Relaxed structures from a DFT study of these cases:
- the N-S pair (interstitial N and S on Cu's site) in Cu (Fm-3m); 108-site supercell
- interstitial N in Cu (Fm-3m); 108-site supercell
- S on Cu's site in Cu (Fm-3m); 108-site supercell

They can include metastable forms, forms that only their symmetry keeps from distorting, and reference structures, such as a clean host or a free molecule. Many lattices were held, and may come from another functional. Learned potentials proposed many of the starting structures, and made any amorphous part.

A supercell with interstitial N and S in place of Cu (107 Cu, 1 N and 1 S atoms), relaxed in r2SCAN:
109
Lattice="0 0 10.7158 10.7158 0 0 0 10.7158 0" pbc="T T T"
Cu 3.608 3.572 0.003
Cu 7.108 3.572 0.003
Cu 0 7.18 0.003
Cu 5.358 8.93 0.002
Cu 0 10.68 0.003
Cu 0 1.69 1.808
Cu 3.582 1.775 1.785
Cu 7.134 1.775 1.785
Cu 1.882 3.572 1.808
Cu 5.358 3.572 1.799
Cu 8.834 3.572 1.808
Cu 3.582 5.369 1.785
Cu 7.134 5.369 1.785
Cu 0 5.454 1.808
Cu 1.797 7.154 1.785
Cu 5.358 7.15 1.782
Cu 8.919 7.154 1.785
Cu 0 8.93 1.799
Cu 3.578 8.93 1.782
Cu 7.137 8.93 1.782
Cu 1.797 10.706 1.785
Cu 5.358 10.709 1.782
Cu 8.919 10.706 1.785
N 0 3.572 2.043
Cu 1.816 1.756 3.62
Cu 5.358 1.769 3.569
Cu 8.9 1.756 3.62
Cu 3.599 3.572 3.599
Cu 7.117 3.572 3.599
Cu 1.816 5.388 3.62
Cu 5.358 5.375 3.569
Cu 8.9 5.388 3.62
Cu 0 7.171 3.599
Cu 3.585 7.157 3.561
Cu 7.131 7.157 3.561
Cu 1.803 8.93 3.569
Cu 5.358 8.93 3.563
Cu 8.913 8.93 3.569
Cu 0 10.689 3.599
Cu 3.585 10.703 3.561
Cu 7.131 10.703 3.561
Cu 0 3.572 3.888
Cu 5.358 7.162 5.348
Cu 3.59 8.93 5.348
Cu 7.126 8.93 5.348
Cu 5.358 10.698 5.348
Cu 0 1.715 5.425
Cu 3.602 1.763 5.356
Cu 7.114 1.763 5.356
Cu 1.857 3.572 5.425
Cu 5.358 3.572 5.355
Cu 8.859 3.572 5.425
Cu 0 5.429 5.425
Cu 3.602 5.381 5.356
Cu 7.114 5.381 5.356
Cu 1.809 7.174 5.356
Cu 8.907 7.174 5.356
Cu 0 8.93 5.355
Cu 1.809 10.686 5.356
Cu 8.907 10.686 5.356
Cu 1.829 1.743 7.12
Cu 8.887 1.743 7.12
Cu 5.358 1.762 7.136
Cu 0 3.572 7.084
Cu 3.632 3.572 7.135
Cu 7.084 3.572 7.135
Cu 1.829 5.401 7.12
Cu 5.358 5.382 7.136
Cu 8.887 5.401 7.12
Cu 0 7.204 7.135
Cu 3.594 7.166 7.138
Cu 7.121 7.166 7.138
Cu 1.81 8.93 7.136
Cu 5.358 8.93 7.137
Cu 8.905 8.93 7.136
Cu 0 10.656 7.135
Cu 3.594 10.693 7.138
Cu 7.121 10.693 7.138
Cu 0 1.672 8.827
Cu 1.9 3.572 8.827
Cu 8.816 3.572 8.827
Cu 0 5.472 8.827
Cu 3.598 1.763 8.92
Cu 7.118 1.763 8.92
Cu 5.358 3.572 8.931
Cu 3.598 5.381 8.92
Cu 7.118 5.381 8.92
Cu 1.809 7.169 8.92
Cu 5.358 7.159 8.928
Cu 8.906 7.169 8.92
Cu 0 8.93 8.931
Cu 3.587 8.93 8.928
Cu 7.129 8.93 8.928
Cu 1.809 10.69 8.92
Cu 5.358 10.701 8.928
Cu 8.906 10.69 8.92
S 0 3.572 10.017
Cu 1.805 1.766 10.692
Cu 5.358 1.767 10.712
Cu 8.91 1.766 10.692
Cu 1.805 5.377 10.692
Cu 5.358 5.376 10.712
Cu 8.91 5.377 10.692
Cu 3.58 7.152 10.713
Cu 7.135 7.152 10.713
Cu 1.804 8.93 10.712
Cu 8.911 8.93 10.712
Cu 3.58 10.707 10.713
Cu 7.135 10.707 10.713

A supercell with interstitial N and S in place of Cu (107 Cu, 1 N and 1 S atoms), relaxed in r2SCAN:
109
Lattice="0 0 10.7158 10.7158 0 0 0 10.7158 0" pbc="T T T"
Cu 10.71 1.667 1.792
Cu 3.613 1.756 1.792
Cu 7.121 1.764 1.792
N 0.029 3.601 1.757
Cu 5.366 3.57 1.788
Cu 8.811 3.566 1.792
Cu 3.607 5.365 1.815
Cu 7.126 5.376 1.801
Cu 1.793 7.179 1.815
Cu 5.365 7.156 1.791
Cu 8.9 7.185 1.792
Cu 3.584 8.937 1.791
Cu 7.134 8.938 1.79
Cu 10.713 8.938 1.788
Cu 1.804 10.698 1.801
Cu 5.366 10.706 1.79
Cu 8.908 10.693 1.792
Cu 1.926 3.507 1.85
Cu 10.651 5.498 1.85
Cu 1.814 1.738 3.619
Cu 5.369 1.771 3.587
Cu 8.903 1.76 3.598
Cu 3.613 3.566 3.602
Cu 7.121 3.566 3.594
Cu 1.809 5.381 3.618
Cu 5.366 5.373 3.59
Cu 8.882 5.386 3.619
Cu 3.586 7.158 3.579
Cu 7.135 7.164 3.581
Cu 10.71 7.185 3.602
Cu 1.801 8.937 3.59
Cu 5.363 8.935 3.581
Cu 8.915 8.941 3.587
Cu 3.592 10.707 3.581
Cu 7.137 10.709 3.582
Cu 10.71 10.693 3.594
Cu 10.71 3.566 3.691
Cu 3.592 1.777 5.367
Cu 7.137 1.776 5.365
Cu 10.71 1.764 5.381
Cu 1.804 3.557 5.376
Cu 5.366 3.568 5.368
Cu 8.908 3.566 5.381
Cu 3.591 5.367 5.369
Cu 7.13 5.367 5.371
Cu 10.701 5.376 5.376
Cu 1.795 7.163 5.369
Cu 5.365 7.158 5.36
Cu 8.92 7.164 5.367
Cu 3.587 8.937 5.36
Cu 7.139 8.937 5.362
Cu 10.712 8.938 5.368
Cu 1.796 10.702 5.371
Cu 5.365 10.711 5.362
Cu 8.92 10.709 5.365
Cu 1.801 1.768 7.136
Cu 5.363 1.777 7.139
Cu 8.915 1.771 7.132
Cu 3.584 3.567 7.136
Cu 7.134 3.568 7.136
Cu 10.713 3.57 7.136
Cu 1.793 5.365 7.108
Cu 5.366 5.366 7.136
Cu 8.912 5.373 7.136
Cu 3.59 7.162 7.129
Cu 7.142 7.158 7.137
Cu 10.711 7.156 7.136
Cu 1.794 8.938 7.136
Cu 5.366 8.938 7.135
Cu 8.921 8.935 7.139
Cu 3.587 10.713 7.137
Cu 7.139 10.711 7.137
Cu 10.712 10.706 7.136
Cu 3.586 1.779 8.915
Cu 7.135 1.777 8.91
Cu 10.71 1.756 8.888
Cu 1.793 3.543 8.895
Cu 5.365 3.567 8.918
Cu 8.9 3.566 8.888
Cu 3.624 5.359 8.878
Cu 7.133 5.367 8.91
Cu 10.687 5.365 8.895
Cu 1.787 7.196 8.878
Cu 5.372 7.162 8.912
Cu 8.923 7.158 8.915
Cu 3.59 8.944 8.912
Cu 7.142 8.937 8.915
Cu 10.711 8.937 8.918
Cu 1.795 10.705 8.91
Cu 5.365 10.713 8.915
Cu 8.92 10.707 8.91
S 1.97 5.542 10.532
Cu 10.651 3.507 10.576
Cu 1.809 1.74 10.693
Cu 8.882 1.738 10.688
Cu 5.366 1.768 10.701
Cu 3.607 3.543 10.708
Cu 7.126 3.557 10.698
Cu 5.394 5.365 10.709
Cu 8.884 5.381 10.693
Cu 3.624 7.196 10.714
Cu 7.133 7.163 10.707
Cu 10.687 7.179 10.708
Cu 5.366 8.938 10.708
Cu 8.912 8.937 10.701
Cu 1.793 8.966 10.709
Cu 3.591 10.705 10.707
Cu 7.13 10.702 10.706
Cu 10.701 10.698 10.698

A supercell with interstitial N and S in place of Cu (107 Cu, 1 N and 1 S atoms), relaxed in r2SCAN:
109
Lattice="0 0 10.7158 10.7158 0 0 0 10.7158 0" pbc="T T T"
Cu 0 1.661 1.796
Cu 3.599 1.767 1.79
Cu 7.117 1.767 1.79
N 0 3.58 1.768
Cu 1.913 3.578 1.791
Cu 5.358 3.566 1.79
Cu 8.803 3.578 1.791
Cu 3.604 5.377 1.794
Cu 7.112 5.377 1.794
Cu 0 5.502 1.82
Cu 1.844 7.178 1.828
Cu 5.358 7.158 1.801
Cu 8.872 7.178 1.828
Cu 3.589 8.938 1.79
Cu 7.127 8.938 1.79
Cu 0 8.963 1.819
Cu 1.807 10.695 1.789
Cu 5.358 10.711 1.789
Cu 8.909 10.695 1.789
Cu 1.817 1.76 3.596
Cu 5.358 1.775 3.588
Cu 8.898 1.76 3.596
Cu 3.599 3.568 3.593
Cu 7.117 3.568 3.593
Cu 1.817 5.384 3.604
Cu 5.358 5.364 3.59
Cu 8.899 5.384 3.604
Cu 0 7.181 3.618
Cu 3.596 7.156 3.596
Cu 7.12 7.156 3.596
Cu 1.804 8.94 3.592
Cu 5.358 8.94 3.583
Cu 8.912 8.94 3.592
Cu 0 10.702 3.602
Cu 3.586 10.712 3.581
Cu 7.13 10.712 3.581
Cu 0 3.556 3.693
Cu 0 1.764 5.383
Cu 3.587 1.779 5.366
Cu 7.129 1.779 5.366
Cu 1.808 3.563 5.376
Cu 5.358 3.565 5.366
Cu 8.908 3.563 5.376
Cu 0 5.368 5.376
Cu 3.586 5.358 5.368
Cu 7.13 5.358 5.368
Cu 1.806 7.157 5.37
Cu 5.358 7.153 5.37
Cu 8.91 7.157 5.37
Cu 0 8.944 5.372
Cu 3.583 8.937 5.367
Cu 7.133 8.937 5.367
Cu 1.799 10.712 5.367
Cu 5.358 10.714 5.365
Cu 8.917 10.712 5.367
Cu 1.806 1.771 7.137
Cu 5.358 1.776 7.139
Cu 8.91 1.771 7.137
Cu 0 3.562 7.129
Cu 3.585 3.564 7.138
Cu 7.131 3.564 7.138
Cu 1.804 5.362 7.131
Cu 5.358 5.356 7.139
Cu 8.912 5.362 7.131
Cu 0 7.154 7.113
Cu 3.587 7.15 7.137
Cu 7.129 7.15 7.137
Cu 1.796 8.933 7.14
Cu 5.358 8.937 7.142
Cu 8.92 8.933 7.14
Cu 0 10.709 7.138
Cu 3.583 10.711 7.142
Cu 7.133 10.711 7.142
Cu 0 1.765 8.885
Cu 3.585 1.777 8.915
Cu 7.131 1.777 8.915
Cu 1.812 3.566 8.896
Cu 5.358 3.562 8.915
Cu 8.904 3.566 8.896
Cu 0 5.339 8.869
Cu 3.591 5.359 8.912
Cu 7.125 5.359 8.912
Cu 1.821 7.148 8.893
Cu 8.895 7.148 8.893
Cu 5.358 7.152 8.913
Cu 0 8.948 8.892
Cu 3.58 8.931 8.921
Cu 7.135 8.931 8.921
Cu 1.796 10.706 8.918
Cu 5.358 10.711 8.919
Cu 8.92 10.706 8.918
Cu 0 3.529 10.578
S 0 7.093 10.641
Cu 0 0.006 10.693
Cu 1.824 1.761 10.689
Cu 5.358 1.771 10.704
Cu 8.892 1.761 10.689
Cu 3.605 3.564 10.695
Cu 7.111 3.564 10.695
Cu 1.849 5.355 10.692
Cu 5.358 5.362 10.705
Cu 8.867 5.355 10.692
Cu 3.607 7.157 10.712
Cu 7.109 7.157 10.712
Cu 1.814 8.949 10.709
Cu 5.358 8.942 10.708
Cu 8.902 8.949 10.709
Cu 3.585 10.711 10.707
Cu 7.131 10.711 10.707
